Relaxed crystal structures

TmOI (P4/nmm), relaxed in PBE:
{"group": "P4/nmm", "origin": 2, "cell": {"a": 3.886, "c": 10.342}, "sites": [["Tm", "2c", 0.25, 0.25, 0.103], ["O", "2a", 0.75, 0.25, 0], ["I", "2c", 0.25, 0.25, 0.7107]]}

Ba(IO3)2 (C2/c), relaxed in PBE:
{"group": "C2/c", "cell": {"a": 12.747, "b": 7.485, "c": 8.989, "beta": 118.19}, "sites": [["Ba", "4e", 0, 0.1144, 0.25], ["I", "8f", 0.364, 0.1184, 0.3393], ["O", "8f", 0.4425, 0.333, 0.3859], ["O", "8f", 0.41, 0.0528, 0.5586], ["O", "8f", 0.2126, 0.1987, 0.269]]}

Ba(IO3)2 (C2/c), no spin, relaxed in PBE:
{"group": "C2/c", "cell": {"a": 12.56, "b": 8.537, "c": 8.375, "beta": 127.61}, "sites": [["Ba", "4e", 0, 0.1495, 0.25], ["I", "8f", 0.3176, 0.0252, 0.3035], ["O", "8f", 0.1443, 0.9524, 0.1476], ["O", "8f", 0.3166, 0.104, 0.5076], ["O", "8f", 0.4144, 0.8453, 0.4251]]}

Ra(IO3)2 (C2/c), relaxed in PBE:
{"group": "C2/c", "cell": {"a": 12.764, "b": 8.716, "c": 8.546, "beta": 127.68}, "sites": [["Ra", "4e", 0, 0.1479, 0.25], ["I", "8f", 0.3192, 0.0244, 0.3078], ["O", "8f", 0.1485, 0.9533, 0.1514], ["O", "8f", 0.3172, 0.1019, 0.5063], ["O", "8f", 0.4147, 0.8483, 0.4257]]}

Ba(IO3)2 (C2/c), relaxed in PBE:
{"group": "C2/c", "cell": {"a": 12.561, "b": 8.528, "c": 8.389, "beta": 127.68}, "sites": [["Ba", "4e", 0, 0.1493, 0.25], ["I", "8f", 0.3177, 0.0253, 0.3037], ["O", "8f", 0.1443, 0.9521, 0.1474], ["O", "8f", 0.3163, 0.1037, 0.5073], ["O", "8f", 0.4147, 0.8452, 0.425]]}

TlIO3 (R3m), relaxed in PBE:
{"group": "R3m", "cell": {"a": 6.393, "c": 8.511}, "sites": [["Tl", "3a", 0, 0, 0], ["I", "3a", 0, 0, 0.4777], ["O", "9b", -0.1483, 0.1483, 0.5754]]}
